Relaxed structures: R-3m RbLaO2(0001) on P42/mnm SnO2(100)

8 cells of RbLaO2(0001) on 6 of SnO2(100), with [1-100] along [001]; the film is strained by −0.6% and −4.3% in the plane and +1.8% along its normal. The learned potential PET-MAD placed the film on the substrate, for up to three pairs of terminations. DFT then relaxed up to 6 Å on each side of the interface, with the rest of the substrate held and the rest of the film rigid, and the same atoms of each slab alone.

The interface (24 La, 144 O, 24 Rb and 48 Sn atoms), relaxed in r2SCAN+rVV10:
240
Lattice="6.4097 0 0 0 14.2559 0 0 0 53.76" pbc="T T F"
O 3.204 1.725 6.575
O 6.409 1.725 6.575
O 3.204 6.477 6.575
O 6.409 6.477 6.575
O 3.204 11.229 6.575
O 6.409 11.229 6.575
Sn 1.601 2.321 7.609
Sn 4.806 2.321 7.609
Sn 1.601 7.073 7.609
Sn 4.806 7.073 7.609
Sn 1.601 11.825 7.609
Sn 4.806 11.825 7.609
O 0 3.425 8.468
O 3.205 3.425 8.468
O 0 8.177 8.468
O 3.205 8.177 8.468
O 0 12.929 8.468
O 3.205 12.929 8.468
O 1.601 0.973 9.126
O 4.806 0.973 9.126
O 1.601 5.725 9.126
O 4.806 5.725 9.126
O 1.601 10.477 9.126
O 4.806 10.477 9.126
Sn 3.203 0.005 10.011
Sn 6.408 0.005 10.011
Sn 3.203 4.757 10.011
Sn 6.408 4.757 10.011
Sn 3.203 9.509 10.011
Sn 6.408 9.509 10.011
O 1.601 3.822 10.918
O 4.806 3.822 10.918
O 1.601 8.574 10.918
O 4.806 8.574 10.918
O 1.601 13.326 10.918
O 4.806 13.326 10.918
O 0 1.451 11.47
O 3.205 1.451 11.47
O 0 6.203 11.47
O 3.205 6.203 11.47
O 0 10.955 11.47
O 3.205 10.955 11.47
Sn 1.602 2.376 12.383
Sn 4.807 2.376 12.383
Sn 1.602 7.128 12.383
Sn 4.807 7.128 12.383
Sn 1.602 11.88 12.383
Sn 4.807 11.88 12.383
O 0 3.299 13.306
O 3.205 3.299 13.306
O 0 8.052 13.306
O 3.205 8.052 13.306
O 0 12.803 13.306
O 3.205 12.803 13.306
O 1.602 0.923 13.835
O 4.807 0.923 13.835
O 1.602 5.676 13.835
O 4.807 5.676 13.835
O 1.602 10.427 13.835
O 4.807 10.427 13.835
Sn 0 0 14.759
Sn 3.205 0 14.759
Sn 0 4.752 14.759
Sn 3.205 4.752 14.759
Sn 0 9.504 14.759
Sn 3.205 9.504 14.759
O 1.602 3.828 15.682
O 4.807 3.828 15.682
O 1.602 8.58 15.682
O 4.807 8.58 15.682
O 1.602 13.332 15.682
O 4.807 13.332 15.682
O 0 1.452 16.211
O 3.205 1.452 16.211
O 0 6.204 16.211
O 3.205 6.204 16.211
O 0 10.956 16.211
O 3.205 10.956 16.211
Sn 1.602 2.376 17.135
Sn 4.807 2.376 17.135
Sn 1.602 7.128 17.135
Sn 4.807 7.128 17.135
Sn 1.602 11.88 17.135
Sn 4.807 11.88 17.135
O 0 3.299 18.058
O 3.205 3.299 18.058
O 0 8.052 18.058
O 3.205 8.052 18.058
O 0 12.803 18.058
O 3.205 12.803 18.058
O 1.602 0.923 18.587
O 4.807 0.923 18.587
O 1.602 5.676 18.587
O 4.807 5.676 18.587
O 1.602 10.427 18.587
O 4.807 10.427 18.587
Sn 0 0 19.511
Sn 3.205 0 19.511
Sn 0 4.752 19.511
Sn 3.205 4.752 19.511
Sn 0 9.504 19.511
Sn 3.205 9.504 19.511
O 1.601 3.837 20.451
O 4.808 3.837 20.451
O 1.601 8.59 20.451
O 4.809 8.59 20.452
O 1.601 13.338 20.45
O 4.808 13.339 20.45
O 0 1.447 20.981
O 3.204 1.435 20.995
O 0 6.202 20.982
O 3.205 6.191 20.995
O 0 10.948 20.982
O 3.205 10.936 20.996
Sn 1.597 2.376 21.883
Sn 4.812 2.376 21.882
Sn 1.597 7.132 21.883
Sn 4.812 7.133 21.884
Sn 1.597 11.876 21.883
Sn 4.813 11.877 21.883
O -0.001 3.327 22.831
O 3.204 3.317 22.809
O 0 8.079 22.844
O 3.204 8.07 22.817
O 0 12.828 22.831
O 3.204 12.816 22.807
O 1.589 1.038 23.437
O 4.82 1.037 23.433
O 1.589 5.796 23.434
O 4.819 5.796 23.434
O 1.588 10.539 23.44
O 4.821 10.541 23.441
Sn 3.204 4.723 24.237
Sn 3.205 9.473 24.249
Sn 3.204 14.218 24.237
Sn 6.408 4.693 24.319
Sn -0.001 9.441 24.34
Sn 6.408 14.188 24.323
O 1.632 4.163 25.395
O 4.774 4.16 25.394
O 1.641 8.925 25.428
O 4.768 8.917 25.422
O 1.635 13.648 25.395
O 4.772 13.654 25.398
Rb 3.173 7.325 27.747
Rb 3.18 3.678 27.85
Rb 3.152 10.862 27.806
Rb 3.171 0.122 27.887
O 4.299 5.498 29.725
O 4.289 9.068 29.712
O 4.288 12.617 29.747
O 4.298 1.921 29.765
O 1.299 0.149 29.91
O 1.298 3.701 29.899
O 1.304 7.279 29.85
O 1.305 10.85 29.865
La 5.515 0.146 30.842
La 5.515 3.715 30.83
La 5.515 7.279 30.797
La 5.515 10.838 30.812
La 2.289 1.932 31.106
La 2.292 5.501 31.061
La 2.291 9.056 31.061
La 2.288 12.616 31.099
O 0.094 1.931 32.194
O 0.1 5.506 32.166
O 0.1 9.057 32.16
O 0.095 12.611 32.186
O 3.421 0.144 32.286
O 3.421 3.724 32.273
O 3.423 7.28 32.253
O 3.422 10.83 32.266
Rb 1.246 0.148 34.254
Rb 4.45 1.93 34.254
Rb 1.246 3.712 34.254
Rb 4.45 5.494 34.254
Rb 1.246 7.276 34.254
Rb 4.45 9.058 34.254
Rb 1.246 10.84 34.254
Rb 4.45 12.622 34.254
O 5.51 0.149 36.324
O 2.305 1.931 36.324
O 5.51 3.713 36.324
O 2.305 5.495 36.324
O 5.51 7.277 36.324
O 2.305 9.059 36.324
O 5.51 10.841 36.324
O 2.305 12.623 36.324
La 3.382 0.148 37.558
La 0.177 1.93 37.558
La 3.382 3.712 37.558
La 0.177 5.494 37.558
La 3.382 7.276 37.558
La 0.177 9.058 37.558
La 3.382 10.84 37.558
La 0.177 12.622 37.558
O 1.253 0.148 38.792
O 4.458 1.93 38.792
O 1.253 3.712 38.792
O 4.458 5.494 38.792
O 1.253 7.276 38.792
O 4.458 9.058 38.792
O 1.253 10.84 38.792
O 4.458 12.622 38.792
Rb 5.519 0.148 40.862
Rb 2.314 1.93 40.862
Rb 5.519 3.712 40.862
Rb 2.314 5.494 40.862
Rb 5.519 7.276 40.862
Rb 2.314 9.058 40.862
Rb 5.519 10.84 40.862
Rb 2.314 12.622 40.862
O 3.345 0.145 42.841
O 3.345 3.709 42.841
O 3.345 7.273 42.841
O 3.345 10.837 42.841
O 0.263 1.926 42.926
O 0.263 5.49 42.926
O 0.263 9.054 42.926
O 0.263 12.618 42.926
La 4.487 1.926 44.014
La 4.487 5.49 44.014
La 4.487 9.054 44.014
La 4.487 12.618 44.014
La 1.26 0.145 44.276
La 1.26 3.709 44.276
La 1.26 7.273 44.276
La 1.26 10.837 44.276
O 5.491 0.143 45.239
O 5.491 3.707 45.239
O 5.491 7.271 45.239
O 5.491 10.835 45.239
O 2.48 1.927 45.415
O 2.48 5.491 45.415
O 2.48 9.055 45.415
O 2.48 12.619 45.415
Rb 3.648 0.148 47.209
Rb 3.648 3.712 47.209
Rb 3.648 7.275 47.209
Rb 3.648 10.839 47.209

The strained slab of R-3m RbLaO2(0001) alone (24 La, 48 O and 24 Rb atoms), relaxed in r2SCAN+rVV10:
96
Lattice="6.4097 0 0 0 14.2559 0 0 0 33.6" pbc="T T F"
Rb 3.11 0.146 7.2
Rb 3.11 3.71 7.2
Rb 3.11 7.274 7.2
Rb 3.11 10.838 7.2
O 4.259 1.928 8.886
O 4.259 5.492 8.886
O 4.259 9.056 8.886
O 4.259 12.62 8.886
O 1.287 0.146 9.083
O 1.287 3.71 9.083
O 1.287 7.274 9.083
O 1.287 10.838 9.083
La 5.507 0.146 10.056
La 5.507 3.71 10.056
La 5.507 7.274 10.056
La 5.507 10.838 10.056
La 2.277 1.928 10.346
La 2.277 5.492 10.346
La 2.277 9.056 10.346
La 2.277 12.62 10.346
O 0.087 1.928 11.384
O 0.087 5.492 11.384
O 0.087 9.056 11.384
O 0.087 12.62 11.384
O 3.443 0.146 11.476
O 3.443 3.71 11.476
O 3.443 7.274 11.476
O 3.443 10.838 11.476
Rb 1.252 0.145 13.498
Rb 4.457 1.927 13.498
Rb 1.252 3.709 13.498
Rb 4.457 5.491 13.498
Rb 1.252 7.273 13.498
Rb 4.457 9.055 13.498
Rb 1.252 10.837 13.498
Rb 4.457 12.619 13.498
O 5.517 0.146 15.568
O 2.312 1.928 15.568
O 5.517 3.71 15.568
O 2.312 5.492 15.568
O 5.517 7.274 15.568
O 2.312 9.056 15.568
O 5.517 10.838 15.568
O 2.312 12.62 15.568
La 3.389 0.145 16.802
La 0.184 1.927 16.802
La 3.389 3.709 16.802
La 0.184 5.491 16.802
La 3.389 7.273 16.802
La 0.184 9.055 16.802
La 3.389 10.837 16.802
La 0.184 12.619 16.802
O 1.26 0.145 18.035
O 4.465 1.927 18.035
O 1.26 3.709 18.035
O 4.465 5.491 18.035
O 1.26 7.273 18.035
O 4.465 9.055 18.035
O 1.26 10.837 18.035
O 4.465 12.619 18.035
Rb 5.526 0.145 20.105
Rb 2.321 1.927 20.105
Rb 5.526 3.709 20.105
Rb 2.321 5.491 20.105
Rb 5.526 7.273 20.105
Rb 2.321 9.055 20.105
Rb 5.526 10.837 20.105
Rb 2.321 12.619 20.105
O 3.352 0.142 22.084
O 3.352 3.706 22.084
O 3.352 7.27 22.084
O 3.352 10.834 22.084
O 0.269 1.923 22.169
O 0.269 5.487 22.169
O 0.269 9.051 22.169
O 0.269 12.615 22.169
La 4.494 1.923 23.257
La 4.494 5.487 23.257
La 4.494 9.051 23.257
La 4.494 12.615 23.257
La 1.266 0.142 23.519
La 1.266 3.706 23.519
La 1.266 7.27 23.519
La 1.266 10.834 23.519
O 5.498 0.14 24.483
O 5.498 3.704 24.483
O 5.498 7.268 24.483
O 5.498 10.832 24.483
O 2.487 1.923 24.658
O 2.487 5.487 24.658
O 2.487 9.052 24.658
O 2.487 12.615 24.658
Rb 3.655 0.144 26.452
Rb 3.655 3.708 26.452
Rb 3.655 7.272 26.452
Rb 3.655 10.836 26.452
